Relaxed structures: I41/amd YVO4(100) on Fm-3m PbTe(110)

2 cells of YVO4(100) on 3 of PbTe(110), with [001] along [001]; the film is strained by +3.6% and −2.8% in the plane and −0.3% along its normal. The learned potential PET-MAD placed the film on the substrate, for up to three pairs of terminations. DFT then relaxed up to 6 Å on each side of the interface, with the rest of the substrate held and the rest of the film rigid, and the same atoms of each slab alone.

The interface (96 O, 30 Pb, 30 Te, 24 V and 24 Y atoms), relaxed in r2SCAN+rVV10:
204
Lattice="0 6.5078 0 -13.8051 0 0 0 0 56" pbc="T T F"
Te -11.507 6.439 6.539
Te -6.905 6.439 6.539
Te -2.303 6.439 6.539
Pb -11.506 3.416 6.716
Pb -6.904 3.416 6.716
Pb -2.302 3.416 6.716
Pb -9.204 6.506 8.646
Pb -4.602 6.506 8.646
Pb 0 6.506 8.646
Te -9.206 3.228 8.769
Te -4.604 3.228 8.769
Te -0.003 3.228 8.769
Te -11.504 0 11.18
Te -6.902 0 11.18
Te -2.301 0 11.18
Pb -11.504 3.254 11.18
Pb -6.902 3.254 11.18
Pb -2.301 3.254 11.18
Pb -9.203 0 13.481
Pb -4.602 0 13.481
Pb 0 0 13.481
Te -9.203 3.254 13.481
Te -4.602 3.254 13.481
Te 0 3.254 13.481
Te -11.504 0 15.781
Te -6.902 0 15.781
Te -2.301 0 15.781
Pb -11.504 3.254 15.781
Pb -6.902 3.254 15.781
Pb -2.301 3.254 15.781
Pb -9.203 0 18.082
Pb -4.602 0 18.082
Pb 0 0 18.082
Te -9.203 3.254 18.082
Te -4.602 3.254 18.082
Te 0 3.254 18.082
Te -11.504 0 20.383
Te -6.902 0 20.383
Te -2.301 0 20.383
Pb -11.504 3.254 20.383
Pb -6.902 3.254 20.383
Pb -2.301 3.254 20.383
Pb -9.203 0 22.684
Pb -4.602 0 22.684
Pb 0 0 22.684
Te -9.203 3.254 22.684
Te -4.602 3.254 22.684
Te 0 3.254 22.684
Te -6.893 6.491 24.883
Te -2.423 0.001 25.011
Te -11.389 6.505 25.021
Pb -6.901 3.212 25.062
Pb -11.465 3.266 25.153
Pb -2.347 3.272 25.152
Pb -0.007 0.004 26.964
Pb -9.068 0.004 27.171
Pb -4.734 0 27.207
Te -13.802 3.253 27.327
Te -9.204 3.236 27.388
Te -4.612 3.24 27.413
O -6.823 6.246 29.174
O -10.319 0.292 29.279
O -3.376 0.288 29.268
O -13.73 6.171 29.34
V -6.837 0.785 30.502
O -8.116 1.943 30.505
O -5.553 1.932 30.538
O -1.228 1.923 30.543
Y -10.284 2.442 30.53
Y -3.388 2.442 30.53
Y -13.74 4.038 30.54
Y -6.834 4.044 30.543
O -11.563 4.508 30.497
O -2.111 4.508 30.477
V -13.738 0.795 30.595
O -12.447 1.931 30.55
O -8.984 4.609 30.569
O -4.687 4.609 30.591
V -10.311 5.696 30.56
V -3.361 5.697 30.554
O -6.849 6.173 31.803
O -10.324 0.299 31.862
O -3.329 0.3 31.856
O -13.743 6.192 31.896
O -10.27 2.941 32.74
O -3.393 2.938 32.739
O -13.743 3.531 32.747
O -6.839 3.562 32.736
O -5.552 1.325 34.035
V -6.833 2.457 34.047
Y -6.836 5.72 34.037
Y -10.289 0.78 34.062
Y -3.383 0.778 34.06
O -12.451 1.314 34.065
O -8.121 1.334 34.051
O -1.223 1.321 34.081
V -13.737 2.438 34.061
V -10.282 4.035 34.054
V -3.395 4.034 34.053
O -2.101 5.148 34.065
O -11.57 5.156 34.051
O -8.995 5.162 34.069
O -4.675 5.169 34.052
Y -13.738 5.687 34.076
O -10.305 2.944 35.366
O -3.403 2.944 35.366
O -13.72 3.537 35.365
O -6.818 3.537 35.365
O -10.279 0.284 36.276
O -3.377 0.284 36.276
O -13.746 6.192 36.275
O -6.843 6.192 36.275
V -13.728 0.777 37.59
V -6.826 0.777 37.59
O -12.45 1.925 37.593
O -8.112 1.892 37.587
O -5.547 1.925 37.593
O -1.209 1.892 37.587
Y -10.287 2.45 37.591
Y -3.384 2.45 37.591
Y -13.741 4.027 37.592
Y -6.838 4.027 37.592
O -11.578 4.554 37.596
O -9.011 4.585 37.588
O -4.675 4.554 37.596
O -2.109 4.585 37.588
V -10.297 5.701 37.592
V -3.395 5.701 37.592
O -10.269 0.283 38.908
O -3.367 0.283 38.908
O -13.757 6.198 38.908
O -6.854 6.198 38.908
O -10.295 2.938 39.817
O -3.392 2.938 39.817
O -13.731 3.538 39.818
O -6.828 3.538 39.818
Y -10.29 0.773 41.134
Y -3.387 0.773 41.134
O -12.462 1.331 41.13
O -8.126 1.3 41.139
O -5.56 1.331 41.13
O -1.224 1.3 41.139
V -13.749 2.447 41.134
V -6.846 2.447 41.134
V -10.277 4.031 41.132
V -3.375 4.031 41.132
O -11.563 5.146 41.129
O -4.661 5.146 41.129
O -8.999 5.179 41.136
O -2.096 5.179 41.136
Y -13.738 5.704 41.134
Y -6.835 5.704 41.134
O -10.305 2.944 42.451
O -3.403 2.944 42.451
O -13.72 3.537 42.45
O -6.818 3.537 42.45
O -10.279 0.284 43.361
O -3.377 0.284 43.361
O -13.746 6.192 43.359
O -6.843 6.192 43.359
V -13.741 0.776 44.664
V -6.838 0.776 44.664
O -12.454 1.899 44.665
O -8.119 1.904 44.659
O -5.552 1.899 44.665
O -1.217 1.904 44.659
Y -10.288 2.467 44.694
Y -3.385 2.467 44.694
Y -13.74 4.011 44.691
Y -6.837 4.011 44.691
O -11.573 4.582 44.667
O -9.004 4.572 44.662
O -4.67 4.582 44.667
O -2.102 4.572 44.662
V -10.285 5.702 44.666
V -3.382 5.702 44.666
O -10.281 0.31 45.97
O -3.379 0.31 45.97
O -13.746 6.17 45.969
O -6.843 6.17 45.969
O -10.281 2.954 46.9
O -3.378 2.954 46.9
O -13.741 3.525 46.899
O -6.839 3.525 46.899
Y -10.287 0.832 48.128
Y -3.385 0.832 48.128
Y -13.74 5.638 48.125
Y -6.837 5.638 48.125
O -12.461 1.252 48.327
O -8.113 1.256 48.337
O -5.558 1.252 48.327
O -1.211 1.256 48.337
V -13.737 2.436 48.265
V -6.834 2.436 48.265
V -10.288 4.037 48.27
V -3.385 4.037 48.27
O -11.564 5.22 48.333
O -9.01 5.221 48.344
O -4.661 5.22 48.333
O -2.108 5.221 48.344
O -10.293 2.898 49.458
O -3.39 2.898 49.458
O -13.736 3.571 49.457
O -6.834 3.571 49.457

The strained slab of I41/amd YVO4(100) alone (96 O, 24 V and 24 Y atoms), relaxed in r2SCAN+rVV10:
144
Lattice="0 6.5078 0 -13.8051 0 0 0 0 33.6" pbc="T T F"
O -10.284 0.314 6.705
O -3.382 0.314 6.704
O -13.736 6.152 6.703
O -6.834 6.152 6.703
O -12.454 1.957 7.837
O -8.114 1.958 7.835
O -5.552 1.957 7.837
O -1.212 1.958 7.836
O -11.567 4.513 7.841
O -9.004 4.511 7.839
O -4.664 4.513 7.842
O -2.101 4.511 7.839
V -13.736 0.778 7.899
V -6.834 0.778 7.898
V -10.284 5.691 7.902
V -3.382 5.691 7.902
Y -10.284 2.381 8.036
Y -3.382 2.381 8.036
Y -13.736 4.087 8.034
Y -6.834 4.086 8.033
O -10.282 0.263 9.269
O -3.379 0.263 9.269
O -13.739 6.209 9.268
O -6.837 6.21 9.268
O -10.285 2.916 10.191
O -3.382 2.915 10.191
O -13.737 3.556 10.19
O -6.835 3.556 10.19
Y -10.285 0.753 11.475
Y -3.383 0.753 11.475
O -12.449 1.319 11.495
O -8.123 1.327 11.506
O -5.546 1.319 11.495
O -1.221 1.327 11.506
V -13.734 2.445 11.497
V -6.831 2.445 11.497
V -10.288 4.027 11.497
V -3.386 4.027 11.497
O -8.996 5.145 11.505
O -2.094 5.145 11.505
O -11.573 5.153 11.494
O -4.67 5.153 11.494
Y -13.737 5.719 11.474
Y -6.834 5.719 11.474
O -10.303 2.94 12.804
O -3.401 2.94 12.804
O -13.719 3.533 12.803
O -6.816 3.533 12.803
O -10.277 0.281 13.714
O -3.375 0.281 13.714
O -13.744 6.189 13.712
O -6.841 6.189 13.712
V -13.726 0.774 15.028
V -6.824 0.774 15.028
O -12.448 1.922 15.031
O -8.11 1.889 15.025
O -5.545 1.922 15.031
O -1.207 1.889 15.025
Y -10.285 2.446 15.029
Y -3.382 2.446 15.029
Y -13.739 4.024 15.03
Y -6.836 4.024 15.03
O -11.576 4.551 15.034
O -9.009 4.582 15.026
O -4.673 4.551 15.034
O -2.107 4.582 15.026
V -10.295 5.697 15.03
V -3.393 5.697 15.03
O -10.267 0.28 16.346
O -3.365 0.28 16.346
O -13.755 6.194 16.346
O -6.852 6.194 16.346
O -10.293 2.935 17.255
O -3.39 2.935 17.255
O -13.729 3.535 17.256
O -6.826 3.535 17.256
Y -10.288 0.77 18.572
Y -3.385 0.77 18.572
O -12.461 1.328 18.568
O -8.125 1.297 18.577
O -5.558 1.328 18.568
O -1.222 1.297 18.577
V -13.747 2.444 18.572
V -6.844 2.444 18.572
V -10.275 4.028 18.57
V -3.373 4.028 18.57
O -11.561 5.143 18.567
O -4.659 5.143 18.567
O -8.997 5.176 18.574
O -2.094 5.176 18.574
Y -13.736 5.7 18.572
Y -6.833 5.7 18.572
O -10.303 2.94 19.889
O -3.401 2.94 19.889
O -13.719 3.533 19.888
O -6.816 3.533 19.888
O -10.277 0.281 20.799
O -3.375 0.281 20.799
O -13.744 6.189 20.797
O -6.841 6.189 20.797
V -13.739 0.773 22.102
V -6.836 0.773 22.102
O -12.452 1.895 22.103
O -8.117 1.901 22.096
O -5.55 1.895 22.103
O -1.215 1.901 22.096
Y -10.286 2.464 22.132
Y -3.383 2.464 22.132
Y -13.738 4.008 22.129
Y -6.835 4.008 22.129
O -11.571 4.579 22.105
O -9.003 4.569 22.1
O -4.668 4.579 22.105
O -2.1 4.569 22.1
V -10.283 5.699 22.104
V -3.38 5.699 22.104
O -10.279 0.307 23.407
O -3.377 0.307 23.407
O -13.744 6.167 23.407
O -6.841 6.167 23.407
O -10.279 2.951 24.338
O -3.377 2.951 24.338
O -13.739 3.521 24.337
O -6.837 3.521 24.337
Y -10.285 0.828 25.566
Y -3.383 0.828 25.566
Y -13.738 5.634 25.563
Y -6.835 5.634 25.563
V -13.735 2.433 25.703
V -6.832 2.433 25.703
V -10.286 4.033 25.708
V -3.383 4.033 25.708
O -12.459 1.249 25.765
O -5.556 1.249 25.765
O -8.111 1.253 25.774
O -1.209 1.253 25.774
O -11.562 5.216 25.771
O -9.008 5.218 25.782
O -4.66 5.216 25.771
O -2.106 5.218 25.782
O -10.291 2.895 26.896
O -3.388 2.895 26.896
O -13.734 3.567 26.894
O -6.832 3.567 26.894
